Relaxed point defects in BaCdSiTe4 (Ama2)

Each is one defect in a periodic cell, named by the atoms that it adds and removes. Nearby atoms may have rearranged, and its site needn't be the most stable one. Unless it was free, the lattice is the bulk crystal's, which may come from another functional.

Ta in place of one Si atom (Ba8Cd8Si7TaTe32, charge +1), loosely relaxed in r2SCAN+rVV10:
56
Lattice="0 -11.9086 -6.978 0 11.9086 -6.978 12.0376 0 -6.978" pbc="T T T"
Ba 11.984 -0.053 -20.839
Si 9.052 2.785 -17.468
Ba 12.01 -5.941 -17.415
Ba 12.003 6.003 -17.277
Te 6.979 2.788 -16.006
Te 11.082 2.81 -15.943
Te 9.057 -5.115 -15.595
Te 9.049 -1.064 -15.422
Si 9.056 -3.17 -13.99
Cd 9.019 3.009 -14.014
Si 8.997 8.741 -13.99
Ba 6.064 -0.051 -13.859
Te 6.993 -3.173 -12.511
Te 11.097 -3.16 -12.487
Te 0.836 3.171 -12.516
Te 5.17 3.167 -12.506
Te 11.065 8.727 -12.52
Te 6.961 8.759 -12.479
Te 9.037 -11.071 -12.097
Te 3.005 -0.817 -12.089
Te 9.013 0.838 -12.094
Te 3.006 -4.878 -11.98
Te 9.062 -7.017 -11.923
Te 8.987 4.892 -11.925
Cd 2.996 2.954 -10.615
Cd 3.018 -8.938 -10.454
Cd 9.034 -2.936 -10.538
Si 3.008 -2.792 -10.513
Si 9 2.787 -10.49
Cd 9.031 8.972 -10.538
Ba 6.042 -5.941 -10.435
Ba 6.043 6.001 -10.307
Te 0.962 -2.829 -9.013
Te 5.058 -2.821 -9.021
Te 6.975 2.821 -8.958
Te 11.08 2.783 -9.035
Te 0.96 9.153 -9.015
Te 5.062 9.162 -9.025
Te 3.004 5.084 -8.665
Te 3.01 -6.682 -8.577
Te 8.991 -5.114 -8.614
Te 3.006 -10.997 -8.5
Te 3.005 1.086 -8.505
Te 9 -1.063 -8.446
Cd 3.014 8.918 -7.06
Ta 3.007 -8.8 -7.029
Cd 3.014 -3.016 -7.049
Cd 9.045 3.01 -7.036
Si 3.005 3.159 -7.019
Ba 0 -0.004 -6.892
Ba 6.014 0 -6.897
Te 0.99 3.125 -5.461
Te 5.03 3.137 -5.478
Te 3.007 -0.828 -5.174
Te 3.005 -4.877 -4.923
Si 3.008 -2.744 -3.54

Ta in place of one Si atom (Ba8Cd8Si7TaTe32, charge -1), relaxed in r2SCAN+rVV10:
56
Lattice="0 -11.9086 -6.978 0 11.9086 -6.978 12.0376 0 -6.978" pbc="T T T"
Si 9.044 2.78 -17.446
Ba 12.003 6.02 -17.262
Te 6.936 2.746 -16.041
Te 11.028 2.841 -15.852
Te 9.104 -5.11 -15.601
Te 9.021 -1.054 -15.412
Cd 9.165 -8.884 -13.993
Si 9.048 -3.168 -13.981
Cd 8.91 3.028 -13.99
Si 9.007 8.742 -13.981
Ba 0.036 -0.006 -13.868
Ba 5.984 -0.003 -13.863
Ba 12.034 -0.006 -13.888
Ta 3.008 3.13 -13.721
Te 6.967 -3.182 -12.51
Te 11.088 -3.149 -12.463
Te 11.095 8.719 -12.522
Te 6.974 8.772 -12.451
Te 0.752 3.149 -12.332
Te 5.261 3.15 -12.332
Te 9.072 -11.073 -12.084
Te 3.009 -4.857 -12.052
Te 8.984 0.836 -12.084
Te 3.009 -0.74 -12.033
Te 9.025 -7.009 -11.888
Te 9.027 4.905 -11.889
Cd 3.006 2.994 -10.559
Cd 8.995 -2.925 -10.535
Si 3.008 -2.791 -10.522
Si 9.014 2.784 -10.471
Cd 9.077 8.982 -10.535
Ba 0.073 -5.989 -10.43
Ba 5.944 -5.99 -10.428
Ba 6.047 6.021 -10.283
Te 11.131 2.742 -9.078
Te 0.944 -2.833 -9.013
Te 5.076 -2.827 -9.022
Te 0.952 9.186 -9.026
Te 5.073 9.196 -9.037
Te 7.035 2.852 -8.867
Te 3.01 -6.848 -8.552
Te 8.949 -5.109 -8.622
Te 3.004 5.149 -8.644
Te 3.011 -10.779 -8.499
Te 3.007 1.08 -8.509
Te 9.033 -1.052 -8.435
Cd 3.014 -3.032 -7.065
Si 3.01 3.181 -7.06
Cd 3.016 9.042 -7.055
Ba 6.02 -0.002 -6.915
Te 5.109 3.198 -5.661
Te 0.92 3.187 -5.642
Te 3.009 -0.811 -5.193
Te 3.007 -4.891 -4.947
Cd 3.022 2.966 -3.651
Si 3.009 -2.739 -3.557

Ta in place of one Si atom (Ba8Cd8Si7TaTe32, atomic moments summing to 0.7 μB), loosely relaxed in r2SCAN+rVV10:
56
Lattice="0 -11.9086 -6.978 0 11.9086 -6.978 12.0376 0 -6.978" pbc="T T T"
Si 9.05 2.789 -17.445
Ba 12.009 5.994 -17.269
Te 6.955 2.776 -16.016
Te 11.045 2.844 -15.874
Te 9.089 -5.102 -15.601
Te 9.034 -1.053 -15.41
Cd 9.127 -8.882 -13.986
Si 9.05 -3.165 -13.986
Cd 8.945 3.027 -13.987
Si 9.007 8.745 -13.986
Ba 0 -0.009 -13.862
Ba 6.018 -0.009 -13.859
Ba 12.032 0.006 -13.881
Te 6.98 -3.175 -12.515
Te 11.086 -3.142 -12.476
Te 11.085 8.725 -12.529
Te 6.977 8.78 -12.465
Te 0.777 3.163 -12.388
Te 5.236 3.157 -12.383
Te 9.063 -11.067 -12.079
Te 3.008 -0.797 -12.063
Te 8.992 0.843 -12.079
Te 3.009 -4.851 -12.021
Te 9.035 -7.003 -11.89
Te 9.015 4.908 -11.894
Cd 3.001 2.99 -10.589
Cd 9.006 -2.916 -10.536
Si 3.01 -2.792 -10.516
Si 9.008 2.792 -10.47
Cd 9.069 8.991 -10.537
Ba 0.041 -5.969 -10.415
Ba 5.978 -5.968 -10.411
Ba 6.041 5.996 -10.293
Te 0.961 -2.824 -9.017
Te 5.064 -2.817 -9.026
Te 11.107 2.771 -9.047
Te 0.961 9.177 -9.028
Te 5.066 9.184 -9.039
Te 7.02 2.853 -8.889
Te 3.012 -6.744 -8.631
Te 8.961 -5.101 -8.623
Te 3.005 5.131 -8.641
Te 3.009 -10.902 -8.486
Te 3.006 1.089 -8.505
Te 9.02 -1.051 -8.431
Cd 3.016 -3.038 -7.06
Cd 3.018 8.988 -7.067
Si 3.008 3.176 -7.045
Ta 3.008 -8.755 -6.872
Ba 6.021 0.01 -6.907
Te 5.059 3.167 -5.566
Te 0.969 3.155 -5.546
Te 3.008 -0.823 -5.2
Te 3.007 -4.87 -4.925
Si 3.01 -2.727 -3.552
Cd 3.023 2.94 -3.555

Ta in place of one Si atom (Ba8Cd8Si7TaTe32, charge +1), relaxed in HSE06:
56
Lattice="0 -11.9086 -6.978 0 11.9086 -6.978 12.0376 0 -6.978" pbc="T T T"
Ba 11.985 -0.051 -20.838
Si 9.05 2.773 -17.463
Ba 12.001 -5.935 -17.426
Ba 12.003 6.011 -17.268
Te 6.992 2.79 -16.007
Te 11.068 2.801 -15.952
Te 9.061 -5.091 -15.62
Te 9.048 -1.074 -15.388
Si 9.056 -3.182 -13.991
Cd 9.022 3.044 -14.016
Si 8.994 8.728 -13.989
Ba 6.065 -0.049 -13.858
Ba 12.033 -0.01 -13.871
Te 7.008 -3.172 -12.521
Te 11.081 -3.164 -12.496
Te 0.845 3.174 -12.537
Te 5.161 3.172 -12.533
Te 11.05 8.724 -12.532
Te 6.976 8.759 -12.483
Te 9.044 -11.045 -12.117
Te 3.005 -0.838 -12.104
Te 9.01 0.864 -12.116
Te 3.006 -4.871 -11.961
Te 9.072 -7.03 -11.888
Te 8.978 4.88 -11.889
Cd 3.001 2.932 -10.623
Cd 9.034 -2.902 -10.543
Si 3.005 -2.79 -10.519
Si 9 2.775 -10.487
Cd 9.035 9.007 -10.542
Cd 3.018 -8.963 -10.449
Ba 6.049 -5.938 -10.447
Ba 6.044 6.014 -10.293
Te 0.98 -2.833 -9.02
Te 5.039 -2.823 -9.035
Te 6.99 2.815 -8.963
Te 11.066 2.783 -9.04
Te 0.976 9.166 -9.014
Te 5.046 9.177 -9.03
Te 3.004 5.054 -8.684
Te 3.009 -6.712 -8.552
Te 8.989 -5.089 -8.639
Te 3.008 -11.011 -8.473
Te 3.003 1.1 -8.485
Te 8.998 -1.074 -8.412
Cd 3.018 8.894 -7.061
Ta 3.003 -8.82 -7.025
Cd 3.017 -3.044 -7.048
Cd 9.047 3.044 -7.039
Si 3.005 3.164 -7.016
Ba 6.014 -0.006 -6.898
Te 1.013 3.135 -5.459
Te 5.007 3.146 -5.474
Te 3.007 -0.853 -5.181
Te 3.004 -4.87 -4.894
Si 3.006 -2.742 -3.535

Ta in place of one Si atom (Ba8Cd8Si7TaTe32, atomic moments summing to 0.7 μB), relaxed in HSE06:
56
Lattice="0 -11.9086 -6.978 0 11.9086 -6.978 12.0376 0 -6.978" pbc="T T T"
Ba 12.032 -0.008 -20.837
Cd 9.069 -2.885 -17.517
Si 9.044 2.777 -17.442
Ba 12.01 5.997 -17.273
Te 6.97 2.781 -16.01
Te 11.031 2.833 -15.89
Te 9.076 -5.077 -15.623
Te 9.033 -1.061 -15.377
Cd 9.12 -8.849 -13.99
Si 9.05 -3.174 -13.985
Cd 8.956 3.06 -13.988
Si 9.002 8.736 -13.985
Ba 6.024 -0.006 -13.857
Ba 12.032 0.009 -13.874
Te 6.997 -3.171 -12.521
Te 11.071 -3.147 -12.483
Te 11.066 8.725 -12.538
Te 6.992 8.776 -12.467
Te 0.797 3.168 -12.41
Te 5.218 3.168 -12.408
Te 9.056 -11.04 -12.101
Te 3.008 -0.817 -12.085
Te 8.997 0.868 -12.099
Te 3.008 -4.841 -12.003
Te 9.042 -7.018 -11.857
Te 9.011 4.894 -11.858
Cd 3.006 2.965 -10.591
Cd 9.01 -2.884 -10.538
Si 3.007 -2.784 -10.524
Si 9.012 2.78 -10.466
Ba 0.028 -5.959 -10.426
Ba 5.99 -5.959 -10.426
Ba 6.041 6 -10.297
Te 0.979 -2.817 -9.028
Te 5.044 -2.807 -9.042
Te 11.095 2.776 -9.046
Te 0.974 9.175 -9.032
Te 5.052 9.187 -9.047
Te 7.032 2.845 -8.903
Te 3.01 -6.777 -8.627
Te 8.977 -5.076 -8.643
Te 3.005 5.102 -8.646
Te 3.011 -10.905 -8.46
Te 3.004 1.099 -8.476
Te 9.02 -1.06 -8.399
Cd 3.019 -3.068 -7.063
Cd 3.02 8.957 -7.073
Si 3.006 3.177 -7.034
Ta 3.008 -8.76 -6.878
Ba 6.02 0.014 -6.899
Te 5.042 3.165 -5.557
Te 0.983 3.15 -5.535
Te 3.009 -0.853 -5.207
Te 3.006 -4.865 -4.899
Si 3.008 -2.728 -3.546
Cd 3.024 2.917 -3.539

Ta in place of one Si atom (Ba8Cd8Si7TaTe32, charge -1), relaxed in HSE06:
56
Lattice="0 -11.9086 -6.978 0 11.9086 -6.978 12.0376 0 -6.978" pbc="T T T"
Cd 9.082 -2.884 -17.514
Si 9.049 2.763 -17.443
Ba 12.003 6.007 -17.263
Te 6.955 2.751 -16.041
Te 11.014 2.835 -15.847
Te 9.102 -5.076 -15.626
Te 9.017 -1.062 -15.37
Cd 9.169 -8.846 -13.995
Si 9.043 -3.176 -13.983
Cd 8.909 3.065 -13.991
Si 9.01 8.735 -13.983
Ba 0.056 0.017 -13.874
Ba 5.963 0.02 -13.869
Ba 12.033 0.011 -13.887
Ta 3.007 3.149 -13.672
Te 6.988 -3.176 -12.519
Te 11.063 -3.153 -12.477
Te 11.075 8.725 -12.535
Te 7 8.771 -12.461
Te 0.744 3.136 -12.302
Te 5.27 3.139 -12.303
Te 9.077 -11.048 -12.116
Te 8.979 0.861 -12.114
Te 3.008 -4.832 -12.028
Te 3.008 -0.762 -12.043
Te 9.032 4.892 -11.85
Te 9.02 -7.024 -11.849
Cd 3.007 2.967 -10.555
Cd 8.995 -2.884 -10.536
Si 3.007 -2.78 -10.528
Si 9.008 2.767 -10.468
Ba 0.105 -6.022 -10.407
Ba 5.912 -6.023 -10.405
Ba 6.047 6.011 -10.286
Te 11.112 2.744 -9.081
Te 0.971 -2.84 -9.029
Te 5.049 -2.831 -9.04
Te 0.975 9.186 -9.03
Te 5.049 9.197 -9.043
Te 7.05 2.848 -8.863
Te 3.005 5.132 -8.657
Te 3.01 -6.916 -8.57
Te 8.949 -5.075 -8.646
Te 3.01 -10.739 -8.455
Te 3.006 1.08 -8.483
Te 9.035 -1.06 -8.394
Cd 3.016 -3.071 -7.066
Si 3.008 3.183 -7.074
Cd 3.018 9.026 -7.057
Ba 6.02 0.016 -6.914
Te 0.914 3.196 -5.702
Te 5.114 3.211 -5.724
Te 3.009 -0.847 -5.207
Te 3.006 -4.883 -4.92
Cd 3.024 2.923 -3.679
Si 3.008 -2.739 -3.556
